Relaxed structures from a DFT study of the aqueous cleavage of the Si-N bond of Si(NH2)3-N(CH3)2 (a cluster model of SiCN) by water; 3 further explicit waters

They can include metastable forms and fragments. Learned potentials proposed many of the starting structures.

The reactants' complex (2 C, 20 H, 4 N, 4 O and 1 Si atoms, singlet), relaxed in B3LYP-D4 in a continuum of water:
31
pbc="F F F"
C 0.777 0.488 -2.629
N -0.216 -0.105 -1.726
C -1.072 -1.061 -2.436
Si 0.291 -0.446 -0.095
N -1.154 -0.791 0.79
N 1.056 0.943 0.597
N 1.444 -1.72 0.145
O 1.786 -1.884 3.016
O -2.357 1.687 1.426
O 0.73 0.741 3.394
O -1.951 2.158 -1.359
H 1.454 -0.273 -3.064
H 1.389 1.231 -2.1
H 0.266 0.999 -3.463
H -1.566 -0.559 -3.285
H -1.861 -1.456 -1.781
H -0.498 -1.918 -2.838
H -1.026 -1.261 1.687
H -1.929 -1.237 0.302
H 2.073 0.996 0.517
H 0.665 1.852 0.346
H 1.137 -2.659 -0.111
H 2.381 -1.575 -0.237
H 1.45 -1.001 3.28
H 1.707 -1.871 2.031
H -1.921 0.805 1.271
H -1.734 2.171 1.99
H 0.842 0.883 2.414
H 1.349 1.361 3.809
H -1.362 1.373 -1.49
H -2.152 2.128 -0.4

The products' complex (2 C, 20 H, 4 N, 4 O and 1 Si atoms, singlet), relaxed in B3LYP-D4 in a continuum of water:
31
pbc="F F F"
C 0.288 -2.942 -0.227
N -0.398 -1.813 -0.89
C -0.64 -1.999 -2.335
Si 0.005 1.699 -0.138
N 1.041 3.052 0.265
N -1.124 2.212 -1.347
N -1.039 1.309 1.217
O 0.931 0.431 -0.465
O 2.429 -0.485 1.475
O -2.7 -0.807 0.512
O 2.402 2.114 2.588
H -0.305 -3.859 -0.345
H 1.278 -3.08 -0.682
H 0.403 -2.708 0.839
H -1.267 -2.887 -2.498
H 0.322 -2.126 -2.85
H -1.151 -1.108 -2.724
H 0.577 3.945 0.434
H 1.818 3.217 -0.377
H -1.834 1.551 -1.659
H 1.839 -0.152 0.72
H -1.301 -1.624 -0.408
H -0.553 0.946 2.039
H -1.656 2.061 1.529
H 2.468 1.168 2.33
H -2.925 -1.28 1.326
H 1.893 -1.146 1.937
H -0.766 2.726 -2.151
H -2.137 -0.029 0.808
H 0.173 -0.904 -0.737
H 1.928 2.519 1.814

An intermediate (2 C, 20 H, 4 N, 4 O and 1 Si atoms, singlet), relaxed in B3LYP-D4 in a continuum of water:
31
pbc="F F F"
C -1.844 -0.696 -1.084
N -0.783 0.161 -1.659
C -1.385 1.369 -2.264
Si 0.936 0.488 -0.333
N 1.623 1.413 -1.625
N 1.096 -1.268 -0.34
N -0.23 1.191 0.779
O 0.027 -2.471 1.956
O 1.994 -0.744 3.135
O 2.236 0.754 0.808
O -1.752 -0.386 2.483
H -2.578 -0.973 -1.857
H -2.364 -0.147 -0.289
H -1.409 -1.607 -0.658
H -0.624 1.949 -2.798
H -1.823 2 -1.479
H -2.185 1.09 -2.969
H 2.593 1.706 -1.542
H 1.372 1.29 -2.601
H 0.767 -1.79 -1.151
H 2.049 -1.576 -0.145
H 0.206 1.814 1.458
H -1.018 1.69 0.371
H 0.36 -2.074 1.102
H -0.692 -1.854 2.219
H 1.345 -1.422 2.85
H -0.359 -0.367 -2.428
H 3.112 0.5 0.486
H 2.095 -0.179 2.333
H -1.584 -0.032 3.369
H -1.182 0.171 1.872
